Relaxed crystal structures

TlAsO2 (Pbcm), relaxed in r2SCAN+rVV10:
{"group": "Pbcm", "cell": {"a": 7.291, "b": 7.38, "c": 5.339}, "sites": [["Tl", "4d", 0.1328, 0.9085, 0.25], ["As", "4d", 0.3937, 0.3782, 0.25], ["O", "4d", 0.2514, 0.5608, 0.25], ["O", "4c", 0.2799, 0.25, 0]]}

TlSbO2 (Cc), relaxed in r2SCAN+rVV10:
{"group": "Cc", "cell": {"a": 13.175, "b": 5.395, "c": 4.788, "beta": 110.33}, "sites": [["Tl", "4a", 0.995, 0.2539, 0.99], ["Sb", "4a", 0.23, 0.2302, 0.7405], ["O", "4a", 0.0797, 0.3019, 0.5584], ["O", "4a", 0.2168, 0.1295, 0.1317]]}

CuAsO2 (Pbcm), relaxed in r2SCAN+rVV10:
{"group": "Pbcm", "cell": {"a": 4.508, "b": 9.162, "c": 5.379}, "sites": [["Cu", "4a", 0, 0.5, 0], ["As", "4d", 0.5123, 0.3346, 0.25], ["O", "4d", 0.2908, 0.495, 0.25], ["O", "4c", 0.3026, 0.25, 0]]}

TlGaO2 (R32), relaxed in r2SCAN:
{"group": "R32", "cell": {"a": 5.461, "c": 14.524}, "sites": [["Tl", "6c", 0, 0, 0.3763], ["Ga", "6c", 0, 0, 0.1262], ["O", "3a", 0, 0, 0], ["O", "9e", 0.3574, 0, 0.5]]}

TlInO2 (R32), relaxed in r2SCAN+rVV10:
{"group": "R32", "cell": {"a": 5.74, "c": 15.493}, "sites": [["Tl", "6c", 0, 0, 0.3815], ["In", "6c", 0, 0, 0.1293], ["O", "3a", 0, 0, 0], ["O", "9e", 0.3114, 0, 0.5]]}

InGaO2 (R32), relaxed in r2SCAN:
{"group": "R32", "cell": {"a": 5.328, "c": 14.468}, "sites": [["In", "6c", 0, 0, 0.379], ["Ga", "6c", 0, 0, 0.1262], ["O", "3a", 0, 0, 0], ["O", "9e", 0.3338, 0, 0.5]]}

TlAsO2 (Pbcm), relaxed in r2SCAN+rVV10:
{"group": "Pbcm", "cell": {"a": 5.246, "b": 5.183, "c": 10.924}, "sites": [["Tl", "4d", 0.1994, 0.1455, 0.25], ["As", "4c", 0.6417, 0.25, 0], ["O", "8e", 0.4334, 0.0777, 0.6017]]}

TlAsO2 (P21/c), relaxed in r2SCAN+rVV10:
{"group": "P2_1/c", "cell": {"a": 11.686, "b": 5.17, "c": 4.744, "beta": 86.66}, "sites": [["Tl", "4e", 0.127, 0.0017, 0.728], ["As", "4e", 0.3632, 0.964, 0.2273], ["O", "4e", 0.2195, 0.0395, 0.2083], ["O", "4e", 0.3544, 0.8711, 0.6017]]}

TlAsO2 (Ama2), relaxed in r2SCAN:
{"group": "Ama2", "cell": {"a": 5.154, "b": 13.905, "c": 4.724}, "sites": [["Tl", "4b", 0.25, 0.8468, 0.9], ["As", "4b", 0.25, 0.0683, 0.409], ["O", "4b", 0.25, 0.169, 0.204], ["O", "4a", 0, 0, 0.2255]]}

TlSbO2 (Pbcm), relaxed in r2SCAN+rVV10:
{"group": "Pbcm", "cell": {"a": 7.554, "b": 7.65, "c": 5.716}, "sites": [["Tl", "4d", 0.1189, 0.9063, 0.25], ["Sb", "4d", 0.3795, 0.3912, 0.25], ["O", "4d", 0.2059, 0.569, 0.25], ["O", "4c", 0.266, 0.25, 0]]}

VO2F (Cc), relaxed in r2SCAN:
{"group": "Cc", "cell": {"a": 9.35, "b": 4.991, "c": 5.16, "beta": 125.91}, "sites": [["V", "4a", 0, 0.2336, 0.25], ["F", "4a", 0.9138, 0.464, 0.8848], ["O", "4a", 0.9985, 0.9623, 1.0458], ["O", "4a", 0.2005, 0.3318, 0.4551]]}

VO2Cl (Ima2), relaxed in r2SCAN+rVV10:
{"group": "Ima2", "cell": {"a": 9.222, "b": 5.131, "c": 5.263}, "sites": [["V", "4b", 0.25, 0.0119, 0], ["O", "4b", 0.25, 0.2073, 0.3549], ["O", "4b", 0.25, 0.6976, 0.2694], ["Cl", "4a", 0, 0, 0.1133]]}

VO2Br (P21/m), relaxed in r2SCAN+rVV10:
{"group": "P2_1/m", "cell": {"a": 4.119, "b": 3.579, "c": 9.738, "beta": 101.81}, "sites": [["V", "2e", 0.1705, 0.25, 0.1192], ["O", "2e", 0.5539, 0.25, 0.1207], ["O", "2e", 0.9529, 0.25, 0.9148], ["Br", "2e", 0.1757, 0.25, 0.3583]]}
